Relaxed structures: amorphous SiO2/HfO2 with an oxide layer of 75% Mg and 25% Al

Each slab has the added oxide between SiO2 below and HfO2 above. Learned potentials melted, quenched and relaxed it. DFT then relaxed only its middle, for up to 12 steps.

A slab (Al2Hf24Mg6O105Si24), relaxed in r2SCAN:
161
Lattice="10.5 0 0 0 10.5 0 0 0 28" pbc="T T F"
O 4.816 9.271 5.144
O 5.303 1.534 5.271
O 2.946 6.941 5.368
O 7.318 10.379 5.356
O 1.127 8.597 5.459
O 5.71 4.229 5.572
Si 5.718 0.02 5.718
O 1.994 0.681 5.788
O 0.053 6.23 5.935
O 5.503 6.865 5.853
Si 4.252 7.87 5.86
O 3.381 3.003 6.119
O 7.854 5.862 6.07
Si 1.434 7.113 6.053
O 9.991 10.393 6.062
O 0.699 2.908 6.228
Si 5.011 2.874 6.153
O 8.59 2.023 6.345
Si 1.025 9.971 6.287
Si 8.499 0.38 6.368
Si 6.28 5.552 6.359
Si 2.096 2.129 6.544
Si 9.253 5.872 6.903
Si 9.8 2.844 7.075
O 5.594 0.103 7.341
O 3.852 8.416 7.327
O 9.397 4.352 7.441
O 5.571 2.79 7.697
O 1.685 7.072 7.673
O 1.512 9.627 7.817
O 8.112 10.235 7.811
O 6.005 5.307 7.96
O 2.183 1.842 8.149
O 9.069 6.907 8.166
Si 2.499 8.381 8.209
O 10.091 1.973 8.412
Si 6.66 10.375 8.523
Si 5.738 3.947 8.836
Si 0.987 1.866 9.243
O 6.425 9.066 9.513
O 6.726 1.02 9.655
O 4.364 4.171 9.669
O 6.933 3.519 9.805
Si 9.005 6.857 9.775
O 2.789 8.471 9.778
O 0.849 0.583 10.225
O 1.291 3.148 10.189
O 7.737 5.923 10.167
O 10.387 6.287 10.393
O 8.717 8.312 10.454
Si 6.702 2.191 10.739
Si 7.212 8.769 10.932
Si 4.542 3.879 11.256
O 5.203 2.401 11.386
Si 2.802 8.318 11.396
Si 6.985 5.861 11.6
O 2.127 6.845 11.696
Si 0.906 0.383 11.829
Si 1.632 3.326 11.762
O 5.595 5.019 11.768
Si 0.663 6.156 11.809
O 6.633 7.449 11.832
O 7.721 2.271 11.952
O 3.143 3.864 12.03
O 4.153 8.453 12.137
O 1.777 9.478 12.092
O 7.109 9.852 12.107
O 0.718 4.58 12.263
O 1.438 1.835 12.425
O 10.105 10.409 12.639
O 8.029 5.243 12.664
Mg 8.37 0.692 13.029
O 10.437 6.965 13.003
Mg 5.635 8.748 13.234
Mg 0.29 8.786 13.521
Hf 7.426 3.524 13.8
O 9.101 2.27 14.031
Mg 9.17 6.074 14.111
O 6.287 1.966 14.31
O 6.145 4.911 14.58
O 5.213 10.032 14.663
O 7.822 10.387 14.915
O 8.071 7.383 14.992
O 5.171 7.492 15.05
Si 6.346 0.608 15.119
Al 10.078 3.168 15.09
O 1.183 3.841 15.14
O 8.769 4.453 15.163
Al 6.575 6.44 15.302
Mg 3.537 6.503 15.26
O 0.173 8.606 15.478
Hf 8.668 9.013 16.201
O 2.974 7.968 16.451
Hf 4.777 9.169 16.547
O 6.025 0.62 16.709
O 9.935 2.819 16.834
O 3.251 5.269 16.781
O 3.106 0.016 16.858
O 6.747 3.19 16.999
O 10.244 5.44 17.041
O 6.722 5.848 16.983
O 6.725 8.634 16.953
O 10.075 10.469 16.958
Hf 1.418 4.23 17.062
Hf 1.382 9.422 17.052
Mg 5.148 4.34 17.341
Hf 8.38 4.22 17.367
O 8.799 7.987 17.999
O 1.66 2.61 18.116
O 4.631 2.704 18.278
O 4.789 8.018 18.331
Hf 9.973 1.403 18.406
Hf 6.551 1.658 18.418
Hf 3.226 6.724 18.4
O 1.33 7.959 18.398
Hf 3.24 1.332 18.473
Hf 10.222 6.725 18.539
Hf 6.717 7.184 18.451
O 8.439 2.819 18.811
O 1.337 0.168 18.864
O 8.275 0.325 18.869
O 1.515 5.447 18.898
O 4.891 5.576 18.921
O 8.375 5.61 18.944
O 4.945 0.244 18.976
O 3.142 1.432 20.553
O 6.637 1.429 20.554
O 10.142 1.428 20.559
O 3.144 6.682 20.561
O 6.639 6.679 20.564
O 10.139 6.678 20.563
O 3.136 4.155 20.756
O 6.638 4.154 20.755
O 10.142 4.151 20.754
O 3.138 9.407 20.758
O 6.64 9.401 20.753
O 10.139 9.402 20.75
Hf 1.388 0.018 21.04
Hf 4.89 0.016 21.041
Hf 8.389 0.017 21.04
Hf 1.389 5.267 21.048
Hf 4.888 5.269 21.048
Hf 8.391 5.268 21.046
Hf 3.139 2.679 22.14
Hf 6.637 2.681 22.138
Hf 10.139 2.682 22.141
Hf 3.139 7.932 22.145
Hf 6.64 7.93 22.145
Hf 10.139 7.934 22.142
O 1.397 1.386 22.513
O 4.891 1.386 22.513
O 8.382 1.389 22.51
O 1.395 6.639 22.517
O 4.889 6.636 22.523
O 8.391 6.638 22.519
O 1.387 3.826 22.573
O 4.885 3.826 22.569
O 8.391 3.828 22.566
O 1.385 9.079 22.567
O 4.89 9.076 22.567
O 8.39 9.08 22.567

A slab (Al2Hf24Mg6O105Si24), relaxed in r2SCAN:
161
Lattice="10.5 0 0 0 10.5 0 0 0 28" pbc="T T F"
O 3.835 1.949 5.215
O 5.42 7.312 5.214
O 4.566 9.791 5.297
O 7.179 9.641 5.375
O 4.214 4.76 5.462
O 2.009 0.063 5.649
O 0.617 8.298 5.705
O 9.753 10.49 5.707
O 0.619 5.64 5.841
O 2.869 7.014 5.753
Si 5.799 8.831 5.78
Si 3.579 0.453 5.858
Si 4.319 6.324 5.957
O 7.817 1.751 6.064
Si 3.627 3.347 6.061
Si 8.202 0.136 6.187
O 2.006 3.444 6.239
Si 0.658 9.84 6.203
O 9.778 3.491 6.349
Si 1.352 7.005 6.301
Si 0.667 4.243 6.671
Si 8.435 2.931 7.049
O 3.978 0.544 7.436
O 5.976 8.555 7.373
O 4.425 3.103 7.457
O 7.401 4.099 7.572
O 4.625 6.351 7.56
O 0.725 9.852 7.812
O 8.092 10.269 7.782
O 1.272 7.04 7.935
Si 4.677 1.736 8.295
O 0.771 4.534 8.27
O 8.822 2.155 8.416
Si 5.634 7.336 8.386
O 6.238 1.427 8.619
Si 7.788 0.97 8.83
O 6.863 6.361 8.836
Si 1.118 8.528 8.786
Si 6.906 4.735 9.023
O 3.974 1.959 9.719
O 5.549 4.133 9.722
Si 1.429 4.665 9.727
O 4.946 7.869 9.725
O 2.501 8.815 9.659
O 3.007 4.378 9.815
O 10.409 8.532 9.871
O 8.008 4.488 10.168
O 7.957 0.583 10.335
O 1.269 6.203 10.273
Si 4.211 3.441 10.368
Si 3.774 8.473 10.624
O 0.695 3.747 10.868
Si 10.307 8.921 11.441
O 4.456 9.609 11.55
Si 1.684 6.72 11.74
O 3.23 7.292 11.705
Si 8.005 4.673 11.773
O 0.613 10.304 11.763
Al 8.138 0.235 11.95
O 4.18 3.153 11.954
O 8.826 9.088 12.044
O 9.471 5.359 12.075
Si 0.31 4.482 12.274
O 0.66 7.816 12.299
O 7.989 3.17 12.441
O 6.918 5.576 12.525
O 1.562 5.442 12.706
O 9.317 1.232 12.905
Si 5.296 9.649 13.002
O 6.805 10.373 13.035
Si 0.255 0.415 13.253
Hf 3.528 2.114 13.539
O 10.467 3.47 13.463
O 5.537 8.163 13.543
Mg 4.092 6.901 13.622
O 1.544 1.272 13.722
Si 8.921 2.872 13.804
O 4.45 0.23 13.881
O 2.58 3.662 14.337
Mg 8.202 9.257 14.336
O 10.257 9.755 14.265
Hf 6.996 5.89 14.521
O 2.701 7.591 14.678
O 8.211 4.202 14.753
O 4.954 5.555 14.836
Mg 0.91 8.332 14.926
O 8.193 7.421 14.974
O 4.754 2.506 15.054
Mg 0.969 2.764 15.107
O 9.303 2.111 15.189
Mg 5.607 0.76 15.581
Hf 3.75 4.229 15.852
O 7.038 9.96 16.217
O 0.265 7.157 16.36
O 2.282 2.093 16.531
O 1.798 9.317 16.521
O 4.418 9.324 16.493
O 7.151 2.057 16.625
O 7.145 5.707 16.563
Hf 3.131 7.714 16.632
O 0.284 3.81 16.656
O 2.628 5.646 16.698
Hf 8.724 3.599 16.794
Mg 3.016 0.32 17.013
Hf 8.8 7.228 17.08
Al 8.317 0.552 17.171
O 9.371 9.572 17.203
O 4.884 4.042 17.617
O 9.319 5.368 17.697
O 4.808 0.806 17.75
O 9.504 1.854 17.752
O 4.817 7.279 17.809
Hf 5.893 9.312 17.879
Hf 0.834 5.779 17.96
Hf 0.981 2.358 18.064
Hf 5.952 2.353 18.192
Hf 5.994 5.734 18.158
Hf 0.582 9.092 18.151
O 2.063 7.542 18.499
O 7.232 7.625 18.46
O 7.222 0.444 18.628
O 1.736 0.457 18.597
O 7.314 3.938 18.597
O 1.833 4.058 18.699
O 10.014 7.481 18.709
O 0.796 2.262 20.246
O 6.042 2.277 20.245
O 0.8 5.765 20.247
O 6.045 5.767 20.245
O 0.793 9.271 20.24
O 6.044 9.265 20.237
O 3.321 2.272 20.444
O 8.57 2.271 20.439
O 3.324 5.769 20.44
O 8.575 5.765 20.434
O 3.321 9.27 20.433
O 8.567 9.267 20.444
Hf 2.205 0.519 20.726
Hf 7.458 0.519 20.726
Hf 2.208 4.02 20.732
Hf 7.454 4.02 20.729
Hf 2.208 7.52 20.724
Hf 7.457 7.514 20.726
Hf 4.792 2.271 21.83
Hf 10.042 2.267 21.828
Hf 4.793 5.77 21.83
Hf 10.041 5.765 21.827
Hf 4.791 9.269 21.821
Hf 10.044 9.266 21.825
O 0.835 0.514 22.2
O 6.084 0.521 22.193
O 0.835 4.015 22.202
O 6.085 4.022 22.204
O 0.835 7.521 22.194
O 6.085 7.52 22.197
O 3.644 0.518 22.252
O 8.895 0.52 22.253
O 3.644 4.023 22.261
O 8.894 4.02 22.256
O 3.644 7.523 22.251
O 8.895 7.512 22.253

A slab (Al2Hf24Mg6O105Si24), relaxed in r2SCAN:
161
Lattice="10.5 0 0 0 10.5 0 0 0 28" pbc="T T F"
O 3.696 0.195 5.152
O 1.957 2.213 5.19
O 0.95 10.071 5.239
O 6.264 9.827 5.353
O 7.103 7.134 5.526
O 8.821 9.131 5.535
Si 2.177 0.62 5.613
O 6.562 4.452 5.62
O 9.173 5.46 5.616
O 1.336 4.87 5.706
O 0.394 7.495 5.867
Si 5.102 0.3 6.009
O 3.919 3.954 5.965
Si 7.304 8.705 5.981
Si 10.387 9.056 6.023
O 5.554 1.892 6.129
Si 2.313 3.588 6.056
Si 7.601 5.665 6.063
Si 0.138 5.901 6.217
Si 5.445 3.518 6.423
O 2.238 0.575 7.221
O 4.855 10.169 7.493
O 2.057 3.175 7.604
O 6.982 8.707 7.594
O 10.259 9.547 7.566
O 7.612 5.646 7.685
O 0.058 5.784 7.832
O 5.776 3.847 8.013
Si 1.889 1.726 8.289
O 4.657 7.613 8.398
Si 5.565 8.991 8.359
O 0.335 1.472 8.685
Si 6.919 4.729 8.817
Si 10.296 10.442 8.895
O 2.58 5.968 8.994
Si 0.984 5.511 9.144
O 8.836 0.568 9.344
Mg 9.701 2.948 9.324
O 7.831 3.438 9.41
O 2.766 1.633 9.637
Si 3.522 7.15 9.596
O 0.643 4.073 9.694
O 6.049 9.557 9.748
O 0.272 6.693 9.998
O 6.725 5.724 10.084
O 2.553 8.356 10.103
O 0.501 9.772 10.123
Mg 7.402 1.52 10.172
O 5.087 1.245 10.695
Si 3.674 2.136 10.911
O 4.26 6.791 11.033
O 4.043 3.636 11.148
Si 1.418 8.937 11.129
Si 5.711 10.31 11.131
Si 10.412 6.537 11.536
Si 7.242 5.949 11.622
O 8.814 6.357 11.744
O 7.129 0.164 11.781
O 4.751 9.285 11.863
O 0.452 7.986 12.07
O 0.838 5.409 12.182
O 6.516 7.336 12.222
Si 4.896 7.699 12.215
O 2.075 9.889 12.2
O 3.01 1.73 12.398
O 6.898 4.646 12.469
Mg 3.903 3.617 13.119
Mg 7.654 9.297 13.172
Si 2.372 0.499 13.334
O 4.309 7.782 13.72
Si 1.022 5.125 13.789
O 5.774 2.627 13.914
Si 6.362 4.151 13.98
O 9.383 9.316 13.986
O 2.413 4.404 14.118
O 1.123 0.91 14.227
O 10.208 4.345 14.216
O 5.011 5.002 14.242
O 3.625 10.439 14.196
O 6.136 9.711 14.357
O 1.04 6.59 14.518
Al 10.341 7.919 14.61
Si 4.599 9.207 14.584
Mg 6.511 1.117 14.977
O 7.581 4.338 14.97
O 8.932 6.897 15.241
Al 9.088 5.085 15.294
Mg 3.537 5.366 15.444
Hf 10.06 0.2 15.473
O 8.39 1.403 15.487
O 0.937 8.91 15.607
O 4.307 8.809 16.097
O 9.246 9.444 16.801
O 6.097 1.153 16.929
O 10.479 1.753 16.863
O 9.554 4.399 16.871
O 3.307 3.984 16.955
O 3.279 6.627 17.041
O 3.241 1.41 17.145
Hf 8.471 2.596 17.233
O 6.63 6.5 17.154
Hf 8.45 7.712 17.174
Hf 1.583 7.836 17.194
O 6.681 3.653 17.305
O 10.336 6.901 17.401
Hf 1.629 2.601 17.486
Hf 4.893 2.743 17.568
Hf 5.192 7.914 17.646
O 6.946 8.946 17.838
O 1.863 9.358 18.277
O 1.347 4.24 18.626
Hf 6.551 0.217 18.678
Hf 10.107 5.348 18.74
Hf 3.159 5.364 18.741
Hf 3.138 0.189 18.794
O 8.159 1.428 18.85
Hf 6.768 5.157 18.757
O 4.764 9.487 18.835
O 4.887 4.196 18.998
O 8.495 4.12 19.062
O 8.413 6.724 19.08
O 4.942 1.535 19.208
O 1.679 1.64 19.183
O 1.598 6.714 19.156
O 4.862 6.693 19.2
O 3.179 0.325 20.842
O 6.684 0.325 20.843
O 10.182 0.325 20.843
O 3.187 5.576 20.843
O 6.688 5.575 20.839
O 10.184 5.574 20.841
O 3.188 2.852 21.043
O 6.689 2.854 21.04
O 10.187 2.853 21.041
O 3.187 8.104 21.037
O 6.685 8.103 21.034
O 10.187 8.102 21.037
Hf 1.436 1.741 21.328
Hf 4.939 1.743 21.327
Hf 8.437 1.74 21.329
Hf 1.437 6.992 21.324
Hf 4.936 6.991 21.322
Hf 8.436 6.991 21.322
Hf 3.188 4.327 22.429
Hf 6.689 4.33 22.427
Hf 10.187 4.327 22.429
Hf 3.185 9.578 22.427
Hf 6.685 9.575 22.426
Hf 10.185 9.577 22.427
O 1.434 0.372 22.801
O 4.933 0.373 22.799
O 8.435 0.374 22.803
O 1.437 5.622 22.797
O 4.939 5.623 22.796
O 8.436 5.626 22.8
O 1.435 8.432 22.849
O 4.936 8.431 22.85
O 8.434 8.432 22.846
O 1.436 3.181 22.856
O 4.94 3.183 22.853
O 8.438 3.184 22.853

A slab (Al2Hf24Mg6O105Si24), relaxed in r2SCAN:
161
Lattice="10.5 0 0 0 10.5 0 0 0 28" pbc="T T F"
O 8.274 3.358 5.097
O 6.327 1.685 5.179
O 5.627 4.313 5.413
O 10.084 5.055 5.507
O 4.597 10.316 5.539
O 1.891 0.118 5.638
Si 6.782 3.162 5.669
O 0.167 2.249 5.812
O 9.786 10.264 5.938
Si 9.652 3.538 5.953
O 1.067 7.062 5.959
O 9.02 7.674 5.979
O 7.184 9.766 6.041
Si 5.993 0.391 6.107
O 3.271 8.268 6.178
Si 0.534 0.724 6.341
O 3.303 5.57 6.254
Si 10.114 6.482 6.317
Si 3.222 9.884 6.259
Si 8.67 9.215 6.469
Si 4.653 4.762 6.678
Si 2.508 6.942 6.671
O 6.888 3.154 7.297
O 4.352 3.371 7.515
O 9.363 3.619 7.537
O 5.704 0.952 7.63
O 5.41 5.811 7.644
O 3.261 10.345 7.811
O 9.987 6.098 7.909
O 0.81 0.624 7.971
Si 5.638 2.513 8.104
O 8.748 9.251 8.091
O 2.224 7.022 8.263
Si 9.175 4.836 8.575
O 6.569 7.898 8.589
O 7.698 5.417 8.839
Si 6.348 6.304 8.844
Si 2.168 0.381 8.86
Si 7.649 8.923 9.23
O 2.588 1.928 9.324
O 2.522 4.595 9.496
O 5.669 2.718 9.69
Si 2.294 6.217 9.674
O 6.838 10.225 9.762
O 9.849 4.328 9.918
O 1.861 10.036 10.154
Si 2.451 3.189 10.285
O 5.843 6.205 10.391
O 0.972 6.473 10.519
O 8.32 8.247 10.538
O 3.406 6.752 10.686
O 4.923 8.758 10.853
Si 5.951 9.981 11.117
Si 5.2 2.378 11.197
Si 4.842 7.188 11.226
Mg 0.42 9.618 11.232
O 1.147 3.153 11.321
O 5.053 0.795 11.414
O 3.659 2.988 11.446
Si 10.167 3.955 11.436
O 8.949 3.065 11.97
Si 0.601 6.658 12.1
O 10.273 8.011 12.061
Si 8.471 8.839 12.101
O 9.336 10.236 12.12
O 6.255 3.017 12.208
O 6.934 9.567 12.295
O 10.28 5.263 12.379
O 5.017 7.01 12.828
Si 7.682 3.097 13.005
Mg 2.254 2.473 13.128
O 1.776 6.778 13.225
O 8.197 7.777 13.353
Mg 6.763 6.426 13.647
O 7.603 4.549 13.765
Mg 9.55 0.513 13.891
O 0.608 1.655 13.898
Mg 3.433 7.789 13.901
O 7.944 1.88 14.005
O 1.719 4.007 14.14
O 0.142 9.147 14.622
O 3.065 9.634 14.821
O 5.413 0.55 14.902
O 3.127 1.812 14.919
Hf 1.532 5.616 15.107
Hf 9.049 8.132 15.213
O 8.307 10.055 15.238
O 10.045 6.132 15.268
Si 3.893 0.469 15.449
O 3.315 6.554 15.381
O 7.378 6.587 15.527
Hf 1.153 2.394 15.66
Hf 8.525 4.728 15.668
Al 1.437 9.61 15.693
Hf 7.083 1.016 15.797
O 9.857 3.276 16.237
O 1.132 0.633 16.47
O 7.372 2.965 16.456
O 1.747 4.292 16.707
O 1.501 8.229 16.757
Al 4.011 6.667 16.953
O 3.989 0.247 17.073
O 5.332 5.497 17.106
O 5.114 8.065 17.208
O 8.57 8.209 17.243
Hf 6.875 7.015 17.538
O 6.703 0.134 17.601
O 8.415 5.207 17.584
O 9.079 1.064 18.055
Hf 8.732 2.962 18.098
O 2.918 6.315 18.273
Hf 5.022 9.709 18.442
Hf 1.556 7.929 18.648
Hf 8.562 9.77 18.631
Hf 1.681 4.655 18.685
Hf 5.433 4.503 18.831
O 0.412 6.244 18.872
O 10.431 3.545 19.128
O 6.933 3.245 19.176
O 3.519 3.73 19.166
O 6.734 6.05 19.233
O 6.855 8.696 19.178
O 3.362 8.791 19.215
O 10.312 8.852 19.219
Mg 9.009 5.953 19.322
O 1.669 10.003 20.848
O 5.17 10.007 20.849
O 8.661 10.008 20.849
O 1.669 4.754 20.853
O 5.171 4.759 20.854
O 8.662 4.759 20.855
O 1.672 2.228 21.044
O 5.174 2.23 21.049
O 8.672 2.232 21.047
O 1.672 7.477 21.046
O 5.172 7.48 21.05
O 8.671 7.48 21.047
Hf 3.422 3.344 21.335
Hf 6.922 3.348 21.338
Hf 10.422 3.343 21.335
Hf 3.423 8.592 21.332
Hf 6.921 8.597 21.335
Hf 10.422 8.592 21.331
Hf 1.672 0.756 22.431
Hf 5.173 0.757 22.435
Hf 8.671 0.758 22.433
Hf 1.672 6.007 22.435
Hf 5.173 6.008 22.439
Hf 8.67 6.009 22.438
O 3.422 4.712 22.808
O 6.92 4.715 22.817
O 10.421 4.713 22.806
O 3.421 9.962 22.803
O 6.92 9.964 22.811
O 10.419 9.962 22.801
O 3.421 1.903 22.861
O 6.923 1.905 22.861
O 10.423 1.903 22.86
O 3.421 7.155 22.862
O 6.923 7.156 22.863
O 10.422 7.155 22.861

A slab (Al2Hf24Mg6O105Si24), relaxed in r2SCAN:
161
Lattice="10.5 0 0 0 10.5 0 0 0 29" pbc="T T F"
O 10.432 10.447 5.494
O 2.629 0.649 5.595
O 0.204 5.222 5.592
O 7.85 9.579 5.617
O 2.8 4.302 5.712
O 0.784 2.546 5.772
O 5.471 4.987 5.824
O 8.093 5.905 5.783
O 9.876 7.841 5.946
O 6.049 7.687 5.976
O 5.212 10.276 5.991
Si 1.084 0.961 6.076
Si 1.238 4.073 6.173
Si 9.383 9.387 6.187
O 4.524 2.376 6.307
Si 6.55 6.152 6.29
Si 9.622 6.257 6.293
Si 4.257 4.004 6.407
Si 6.425 9.243 6.375
Si 4.026 0.804 6.463
O 1.032 0.646 7.663
O 1.184 4.244 7.785
O 9.28 9.691 7.792
O 6.723 6.075 7.885
O 9.85 6.064 7.911
O 3.598 0.367 7.997
O 4.113 4.438 7.964
O 6.734 9.429 7.977
Si 8.024 10.09 8.741
Si 2.177 0.593 8.785
O 7.815 1.216 8.831
Si 0.467 5.274 8.805
O 5.628 2.714 9.111
O 1.519 6.56 9.125
Si 4.722 4.022 9.366
O 1.927 9.518 9.394
Si 6.628 6.27 9.487
O 1.9 1.707 9.885
Si 6.964 2.148 9.861
Si 2.03 7.942 9.917
O 5.608 5.151 10.027
O 8.099 5.924 10.035
O 10.298 4.565 10.09
O 6.091 7.622 10.18
O 8.231 9.474 10.249
O 3.462 3.742 10.304
O 7.975 3.29 10.413
O 3.567 7.763 10.357
Si 8.79 4.653 10.73
Si 2.658 2.575 11.004
O 6.3 1.267 11.061
O 1.116 7.833 11.23
Si 4.873 7.658 11.311
O 3.612 1.474 11.787
Si 8.426 9.086 11.813
O 1.697 3.295 12.059
Si 5.232 1.851 12.154
O 5.059 9.094 12.157
O 8.833 4.986 12.329
O 8.079 7.555 12.323
O 9.931 9.42 12.302
O 5.39 3.373 12.361
O 4.861 6.519 12.377
Si 0.575 8.311 12.642
O 7.512 9.998 12.82
Si 8.874 6.38 13.166
Mg 4.946 4.934 13.341
O 10.371 6.993 13.289
Si 5.933 9.833 13.283
O 5.33 0.859 13.445
Mg 2.721 0.209 13.483
O 1.728 8.918 13.583
Si 1.883 3.288 13.671
O 1.704 1.748 14.157
O 3.198 4.084 14.233
O 0.632 4.011 14.414
O 9.129 1.331 14.498
O 8.45 6.168 14.749
O 6.179 9.444 14.817
O 6.018 4.46 14.974
O 3.548 9.812 14.956
Al 2.427 8.335 15.245
Hf 8.15 10.319 15.344
Mg 2.062 5.448 15.418
O 3.559 6.972 15.358
Hf 10.429 2.368 15.451
O 10.025 9.341 15.487
O 1.035 7.113 15.611
Mg 4.499 3.498 15.773
Hf 9.69 7.371 16.138
Hf 4.777 0.014 16.294
O 6.634 0.924 16.317
Hf 7.363 4.845 16.289
O 3.828 1.835 16.487
O 9.058 3.458 16.493
O 7.84 8.512 16.481
Al 4.488 6.681 16.805
O 1.065 1.476 16.92
O 2.141 9.033 16.936
O 1.158 4.578 17.029
O 3.91 4.93 16.963
O 9.045 0.611 17.123
O 6.212 6.317 17.173
O 4.936 8.612 17.281
Hf 0.35 10.007 17.335
O 9.076 5.851 17.527
O 6.553 3.45 17.611
O 9.946 8.377 17.934
Hf 7.571 1.605 18.055
Hf 6.798 8.3 18.078
Hf 2.718 1.718 18.217
O 4.022 0.165 18.307
Hf 9.961 4.133 18.307
O 3.607 6.861 18.409
Hf 2.467 5.066 18.452
Hf 3.222 8.827 18.715
Mg 5.298 4.375 18.779
O 3.617 3.334 18.956
O 1.126 6.519 19.049
O 1.539 10.272 19.048
O 6.95 10.29 18.954
O 8.782 2.756 19.076
O 1.16 3.25 19.073
Mg 9.572 7.011 19.219
O 7.5 7.046 19.417
O 4.897 8.694 20.322
O 10.167 5.125 20.487
O 5.078 5.267 20.556
O 10.343 8.34 20.698
O 10.467 1.352 20.816
O 5.178 1.544 20.812
O 2.444 5.048 20.814
O 2.366 8.509 20.755
O 2.383 1.391 20.901
Hf 1.543 3.255 21.042
Hf 6.37 10.204 21.048
O 7.638 4.748 21.104
Hf 1.337 6.71 21.061
Hf 1.255 10.206 21.125
Hf 6.579 6.574 21.232
O 7.614 8.6 21.275
O 7.689 1.116 21.7
Hf 6.49 3.053 22.19
Hf 3.853 8.482 22.169
Hf 9.217 4.934 22.288
Hf 3.973 5.183 22.323
Hf 9.275 8.275 22.326
Hf 3.905 1.296 22.422
Hf 9.45 1.596 22.421
O 3.129 3.26 22.493
O 0.214 3.259 22.568
O 0.023 6.686 22.63
O 5.202 7.012 22.606
O 5.148 10.019 22.618
O 8.083 6.626 22.749
O 2.71 6.8 22.659
O 2.599 10.143 22.731
O 10.122 10.171 22.774
O 8.301 3.206 23.13
O 5.661 4.539 23.11
O 5.431 1.986 23.43

A slab (Al2Hf24Mg6O105Si24), relaxed in r2SCAN:
161
Lattice="10.5 0 0 0 10.5 0 0 0 28" pbc="T T F"
O 8.019 7.15 5.195
O 6.321 9.27 5.3
O 5.318 6.712 5.446
O 8.17 0.663 5.65
O 4.869 4.063 5.587
O 5.598 1.404 5.822
O 0.346 6.641 5.842
Si 6.573 7.713 5.773
O 3.066 2.214 6
Si 6.651 0.181 6.087
O 2.818 5.676 6.093
O 0.367 1.914 6.238
Si 4.449 5.534 6.187
Si 9.285 6.987 6.233
Si 4.62 2.615 6.32
O 8.524 3.012 6.419
Si 9.27 1.555 6.515
O 1.88 10.378 6.565
Si 1.857 1.486 6.797
Si 1.638 6.504 6.844
O 9.398 8.479 6.886
O 8.886 5.684 7.116
O 2.342 7.92 7.164
O 6.735 7.722 7.393
Si 8.494 4.187 7.532
O 6.513 10.289 7.685
O 9.37 0.597 7.838
O 4.791 5.529 7.782
Si 1.972 9.331 7.798
O 4.869 2.918 7.921
Si 9.541 9.507 8.142
O 7.057 4.287 8.232
O 1.124 5.967 8.31
O 2.27 1.735 8.385
Si 6.81 8.898 8.502
O 9.59 3.572 8.56
Si 5.484 4.293 8.577
O 0.569 9.319 8.635
O 3.149 9.835 8.79
O 8.309 9.056 9.123
Si 2.914 0.78 9.501
O 5.645 8.532 9.578
O 2.987 7.468 9.717
Si 1.894 6.211 9.814
Si 9.517 3.13 10.121
O 4.312 1.122 10.226
O 5.371 4.385 10.176
O 9.603 1.495 10.377
O 2.924 5.033 10.449
Si 4.341 8.031 10.438
O 1.755 0.752 10.641
O 0.516 3.329 10.836
O 0.751 6.354 10.866
O 8.313 3.741 11.041
Si 0.532 1.664 11.176
Si 4.373 5.173 11.188
O 4.818 6.74 11.339
O 4.015 9.277 11.454
Si 4.595 0.308 11.626
O 6.197 0.212 11.868
O 8.143 8.746 12.049
Mg 0.623 5.173 12.335
Si 8.193 4.16 12.634
O 0.576 1.448 12.728
O 4.486 4.518 12.692
Si 7.415 10.034 12.669
O 3.782 1.072 12.776
O 7.432 5.593 12.757
O 10.017 7.012 13.103
O 9.659 4.165 13.236
O 8.303 0.751 13.281
Mg 2.02 0.286 13.428
Mg 3.283 2.93 13.45
Hf 8.069 7.34 13.494
O 7.312 3.175 13.688
O 1.75 4.223 13.687
O 6.888 9.198 14.014
O 0.859 9.405 13.976
Mg 0.4 2.808 14.068
Si 0.299 7.955 14.185
Si 7.922 1.817 14.449
Hf 5.227 4.978 14.631
O 1.585 7.126 14.726
O 2.163 1.732 14.762
O 4.12 9.243 14.765
O 6.603 6.695 14.985
O 4.296 3.3 15.179
O 3.782 6.135 15.249
O 9.307 2.195 15.286
Mg 1.923 5.243 15.3
O 9.538 7.86 15.301
O 6.704 1.186 15.358
Hf 5.865 9.785 15.607
Hf 3.121 7.967 15.777
Hf 2.996 2.165 16.445
O 5.596 5.109 16.725
O 1.935 3.81 16.796
O 4.652 0.455 16.868
Al 9.819 1.913 17.026
O 0.869 6.238 16.989
Hf 6.571 6.878 16.983
Al 9.896 7.238 16.953
O 7.265 8.919 16.968
O 0.965 1.127 17.143
O 8.458 6.171 17.148
O 4.897 8.184 17.12
O 8.289 1.095 17.41
Mg 6.257 1.775 17.521
O 2.507 8.919 17.491
O 9.876 3.471 17.91
O 4.324 2.739 17.953
O 9.98 8.722 17.959
Hf 1.172 4.844 18.365
Hf 1.098 10.075 18.429
O 6.795 3.389 18.495
Hf 4.912 4.458 18.528
Hf 4.423 9.775 18.466
Hf 8.278 9.973 18.458
Hf 8.335 4.638 18.573
O 6.312 0.186 18.95
O 3.053 5.457 18.938
O 2.913 0.428 19.045
O 6.505 5.982 18.976
O 9.943 0.515 19.128
O 9.994 5.772 19.137
O 1.218 4.537 20.664
O 4.713 4.538 20.666
O 8.223 4.541 20.666
O 1.213 9.788 20.658
O 4.723 9.789 20.66
O 8.218 9.79 20.659
O 1.222 1.816 20.847
O 4.716 1.817 20.852
O 8.219 1.816 20.852
O 1.219 7.062 20.856
O 4.718 7.064 20.854
O 8.216 7.065 20.855
Hf 2.968 0.699 21.138
Hf 6.468 0.699 21.14
Hf 9.97 0.697 21.139
Hf 2.968 5.946 21.149
Hf 6.467 5.949 21.146
Hf 9.967 5.946 21.149
Hf 1.221 3.281 22.245
Hf 4.717 3.281 22.247
Hf 8.221 3.282 22.245
Hf 1.218 8.532 22.243
Hf 4.719 8.533 22.243
Hf 8.218 8.536 22.244
O 2.964 4.572 22.622
O 6.468 4.575 22.617
O 9.973 4.574 22.623
O 2.966 9.823 22.606
O 6.47 9.828 22.615
O 9.967 9.826 22.614
O 2.968 2.129 22.672
O 6.468 2.135 22.668
O 9.972 2.132 22.665
O 2.97 7.382 22.675
O 6.467 7.385 22.672
O 9.966 7.385 22.672
